Relaxed crystal structures

CoSbSe (Pbca), relaxed in r2SCAN+rVV10:
{"group": "Pbca", "cell": {"a": 5.971, "b": 6.082, "c": 11.947}, "sites": [["Co", "8c", 0.0056, 0.1649, 0.3782], ["Sb", "8c", 0.1242, 0.0416, 0.1836], ["Se", "8c", 0.1351, 0.8089, 0.4346]]}

ScSbSe3 (Fddd), relaxed in r2SCAN+rVV10:
{"group": "Fddd", "origin": 1, "cell": {"a": 11.149, "b": 7.746, "c": 24.399}, "sites": [["Sb", "16g", 0, 0, 0.0801], ["Sc", "16g", 0, 0, 0.2495], ["Se", "16f", 0, 0.2518, 0], ["Se", "32h", 0.996, 0.2484, 0.1735]]}

ScSbSe3 (C2/c), relaxed in r2SCAN+rVV10:
{"group": "C2/c", "cell": {"a": 8.173, "b": 11.297, "c": 12.584, "beta": 109.31}, "sites": [["Sc", "8f", 0.084, 0.8802, 0.9148], ["Sb", "8f", 0.2337, 0.8822, 0.2256], ["Se", "8f", 0.7686, 0.8836, 0.7512], ["Se", "8f", 0.921, 0.8786, 0.0712], ["Se", "8f", 0.4001, 0.8667, 0.0786]]}

ScSbSe3 (Fdd2), relaxed in r2SCAN+rVV10:
{"group": "Fdd2", "cell": {"a": 8.187, "b": 23.743, "c": 11.248}, "sites": [["Sc", "16b", -0.001, 0.0823, 0.996], ["Sb", "16b", 0.0029, 0.2378, 0.0061], ["Se", "16b", 0.2318, -0.0007, 0.9937], ["Se", "16b", 0.2389, 0.1619, 0.0032], ["Se", "16b", 0.7641, 0.1632, 0.9933]]}

LuSbSe3 (C2/c), relaxed in r2SCAN+rVV10:
{"group": "C2/c", "cell": {"a": 8.322, "b": 11.447, "c": 12.911, "beta": 108.99}, "sites": [["Lu", "8f", 0.0854, 0.8798, 0.915], ["Sb", "8f", 0.2324, 0.8838, 0.2242], ["Se", "8f", 0.7649, 0.8859, 0.7525], ["Se", "8f", 0.9258, 0.8749, 0.0755], ["Se", "8f", 0.4002, 0.8701, 0.0825]]}

ScSb3Se6 (P21/c), relaxed in r2SCAN+rVV10:
{"group": "P2_1/c", "cell": {"a": 8, "b": 11.338, "c": 12.772, "beta": 108.19}, "sites": [["Sc", "4e", 0.4441, 0.482, 0.6318], ["Sb", "4e", 0.9385, 0.4757, 0.6365], ["Sb", "4e", 0.155, 0.1776, 0.5499], ["Sb", "4e", 0.6459, 0.1893, 0.5471], ["Se", "4e", 0.4473, 0.0509, 0.6423], ["Se", "4e", 0.9362, 0.0523, 0.625], ["Se", "4e", 0.2365, 0.3345, 0.71], ["Se", "4e", 0.7269, 0.3328, 0.7167], ["Se", "4e", 0.3593, 0.3675, 0.4422], ["Se", "4e", 0.8293, 0.3634, 0.4405]]}

HfSb5Se12 (P-1), relaxed in r2SCAN+rVV10:
{"group": "P-1", "cell": {"a": 15.947, "b": 12.17, "c": 5.97, "alpha": 97.02, "beta": 117.08, "gamma": 86.73}, "sites": [["Hf", "2i", 0.1677, 0.1883, -0.016], ["Sb", "2i", 0.1349, 0.884, 0.0489], ["Sb", "2i", 0.1704, 0.5387, 0.1006], ["Sb", "2i", 0.3327, -0.0067, 0.8681], ["Sb", "2i", 0.3393, 0.344, 0.8916], ["Sb", "2i", 0.3304, 0.673, 0.8942], ["Se", "2i", 0.0345, 0.0478, 0.8029], ["Se", "2i", 0.0304, 0.3401, 0.8642], ["Se", "2i", 0.0225, 0.6877, 0.8313], ["Se", "2i", 0.1953, 0.1779, 0.6036], ["Se", "2i", 0.1849, 0.8265, 0.6831], ["Se", "2i", 0.1895, 0.4983, 0.6887], ["Se", "2i", 0.2968, 0.0447, 0.2464], ["Se", "2i", 0.2975, 0.3502, 0.2656], ["Se", "2i", 0.3092, 0.6932, 0.3011], ["Se", "2i", 0.4694, 0.1654, 0.1362], ["Se", "2i", 0.4755, 0.5151, 0.1624], ["Se", "2i", 0.467, 0.8458, 0.1578]]}

LuSb3Se6 (P21/c), relaxed in r2SCAN+rVV10:
{"group": "P2_1/c", "cell": {"a": 8.094, "b": 11.2, "c": 13.054, "beta": 107.87}, "sites": [["Lu", "4e", 0.4455, 0.4841, 0.6359], ["Sb", "4e", 0.9389, 0.4754, 0.6377], ["Sb", "4e", 0.1505, 0.174, 0.5497], ["Sb", "4e", 0.6472, 0.1875, 0.5472], ["Se", "4e", 0.4441, 0.0492, 0.6391], ["Se", "4e", 0.9361, 0.0459, 0.6254], ["Se", "4e", 0.2266, 0.3313, 0.7097], ["Se", "4e", 0.7338, 0.3285, 0.7164], ["Se", "4e", 0.3599, 0.3599, 0.4453], ["Se", "4e", 0.8363, 0.3593, 0.4466]]}

ScSbSe3 (P21/c), relaxed in r2SCAN+rVV10:
{"group": "P2_1/c", "cell": {"a": 7.215, "b": 11.773, "c": 8.055, "beta": 127.27}, "sites": [["Sc", "4e", 0.7552, 0.9105, 0.7521], ["Sb", "4e", 0.7735, 0.2289, 0.7593], ["Se", "4e", 0.7694, 0.7531, 0.0096], ["Se", "4e", 0.7758, 0.0742, 1.0002], ["Se", "4e", 0.7202, 0.0735, 0.4961]]}

Y7Sb3Se6 (P-31m), relaxed in r2SCAN+rVV10:
{"group": "P-31m", "cell": {"a": 7.288, "c": 10.115}, "sites": [["Y", "1a", 0, 0, 0], ["Y", "6k", 0.6641, 0, 0.3142], ["Sb", "1b", 0, 0, 0.5], ["Sb", "2d", "1/3", "2/3", 0.5], ["Se", "6k", 0.323, 0, 0.1626]]}
